Relaxed structures from a DFT study of these cases:
- P in place of one Mo atom in the top plane of the Mo(111) surface
- P in place of one Mo atom 0.7 Å below the Mo(111) surface
- P in place of one Mo atom 2.5 Å below the Mo(111) surface
- P in place of one Mo atom 5.2 Å below the Mo(111) surface

They can include metastable forms, forms that only their symmetry keeps from distorting, and reference structures, such as a clean host or a free molecule. Many lattices were held, and may come from another functional. Learned potentials proposed many of the starting structures, and made any amorphous part.

A slab (35 Mo and 1 P atoms), relaxed in rev-vdW-DF2 with the first 9 atoms held:
36
Lattice="7.7127 0 0 -3.8564 6.6794 0 0 0 23.5" pbc="T T F"
Mo 2.571 0 5.5
Mo -1.286 2.227 5.5
Mo 2.571 4.453 5.5
Mo 5.142 0 6.409
Mo 1.286 2.227 6.409
Mo -2.571 4.453 6.409
Mo 0 0 7.318
Mo 3.856 2.227 7.318
Mo 0 4.453 7.318
Mo 2.571 0.001 8.074
Mo 6.426 2.226 8.074
Mo 2.571 4.452 8.074
Mo 1.283 2.226 9.058
Mo -2.57 4.455 9.058
Mo 1.287 6.677 9.058
Mo 3.856 2.226 9.946
Mo 0 0 9.958
Mo 0 4.453 9.958
Mo -1.282 2.226 10.908
Mo 2.569 4.455 10.907
Mo -1.287 6.677 10.907
Mo 1.264 2.227 11.816
Mo -2.56 4.471 11.816
Mo 1.296 6.661 11.816
Mo 3.857 2.226 12.613
Mo 0 0 12.727
Mo 0 4.453 12.727
Mo 2.59 0.034 13.664
Mo 6.389 2.226 13.663
Mo 2.59 4.419 13.663
Mo 5.137 0.008 14.447
Mo 1.295 2.226 14.447
Mo 5.137 4.445 14.447
P 3.857 2.226 15.071
Mo 0 0 15.161
Mo 0 4.453 15.161

A slab (35 Mo and 1 P atoms), relaxed in rev-vdW-DF2 with the first 9 atoms held:
36
Lattice="7.7127 0 0 -3.8564 6.6794 0 0 0 23.5" pbc="T T F"
Mo 2.571 0 5.5
Mo -1.286 2.227 5.5
Mo 2.571 4.453 5.5
Mo 5.142 0 6.409
Mo 1.286 2.227 6.409
Mo -2.571 4.453 6.409
Mo 0 0 7.318
Mo 3.856 2.227 7.318
Mo 0 4.453 7.318
Mo 2.572 0 8.075
Mo 6.427 2.226 8.075
Mo 2.57 4.454 8.075
Mo 5.142 0 9.048
Mo 1.286 2.226 9.049
Mo -2.571 4.453 9.049
Mo 0.002 0 9.951
Mo 3.855 2.228 9.951
Mo -0.001 4.451 9.951
Mo 2.573 0 10.894
Mo 6.426 2.224 10.894
Mo 2.57 4.455 10.895
Mo 5.142 0 11.816
Mo 1.285 2.226 11.803
Mo -2.571 4.453 11.803
Mo 0.021 0 12.659
Mo 3.846 2.244 12.66
Mo -0.01 4.435 12.659
Mo 2.639 0 13.692
Mo 6.393 2.167 13.692
Mo 2.537 4.512 13.692
P 5.141 0 14.376
Mo 1.285 2.226 14.42
Mo -2.571 4.453 14.42
Mo 7.71 0 15.081
Mo 3.857 2.225 15.081
Mo 0.001 4.455 15.081

A slab (35 Mo and 1 P atoms), relaxed in rev-vdW-DF2 with the first 9 atoms held:
36
Lattice="7.7127 0 0 -3.8564 6.6794 0 0 0 23.5" pbc="T T F"
Mo 2.571 0 5.5
Mo -1.286 2.227 5.5
Mo 2.571 4.453 5.5
Mo 5.142 0 6.409
Mo 1.286 2.227 6.409
Mo -2.571 4.453 6.409
Mo 0 0 7.318
Mo 3.856 2.227 7.318
Mo 0 4.453 7.318
Mo -1.284 2.229 8.076
Mo 2.568 4.453 8.076
Mo -1.284 6.677 8.076
Mo 5.15 0.013 9.057
Mo 1.293 2.213 9.056
Mo 5.126 4.453 9.057
Mo 0 0 9.958
Mo 3.856 2.226 9.958
Mo 0 4.453 9.953
Mo -1.28 2.237 10.908
Mo 2.559 4.453 10.909
Mo -1.279 6.669 10.909
Mo 5.152 0.017 11.792
Mo 1.295 2.209 11.791
Mo 5.122 4.453 11.791
P 0.001 4.45 12.47
Mo 0 0 12.695
Mo 3.857 2.227 12.695
Mo -1.255 2.279 13.664
Mo 2.51 4.454 13.665
Mo -1.255 6.627 13.665
Mo 5.195 0.093 14.408
Mo 1.339 2.135 14.407
Mo 5.035 4.453 14.407
Mo 0 4.454 14.826
Mo 0 0.001 15.157
Mo 3.856 2.227 15.157

A slab (35 Mo and 1 P atoms), relaxed in rev-vdW-DF2 with the first 9 atoms held:
36
Lattice="7.7127 0 0 -3.8564 6.6794 0 0 0 23.5" pbc="T T F"
Mo 2.571 0 5.5
Mo -1.286 2.227 5.5
Mo 2.571 4.453 5.5
Mo 5.142 0 6.409
Mo 1.286 2.227 6.409
Mo -2.571 4.453 6.409
Mo 0 0 7.318
Mo 3.856 2.227 7.318
Mo 0 4.453 7.318
Mo -1.258 2.226 8.05
Mo 2.557 4.477 8.051
Mo -1.299 6.656 8.051
Mo 5.122 0.035 9.015
Mo 1.325 2.227 9.015
Mo 5.122 4.419 9.015
Mo 0 0 9.933
P 3.857 2.226 9.913
Mo 0 4.453 9.933
Mo 2.573 0.004 10.834
Mo 6.422 2.226 10.834
Mo 2.573 4.449 10.834
Mo 1.279 2.227 11.768
Mo -2.568 4.459 11.768
Mo 1.289 6.674 11.768
Mo 3.856 2.227 12.637
Mo 0 0 12.659
Mo 0 4.453 12.659
Mo 2.572 0.003 13.62
Mo 6.424 2.227 13.62
Mo 2.572 4.45 13.62
Mo 1.283 2.227 14.373
Mo -2.57 4.456 14.373
Mo 1.287 6.677 14.373
Mo 0 0 15.113
Mo 3.856 2.227 15.103
Mo 0 4.453 15.113
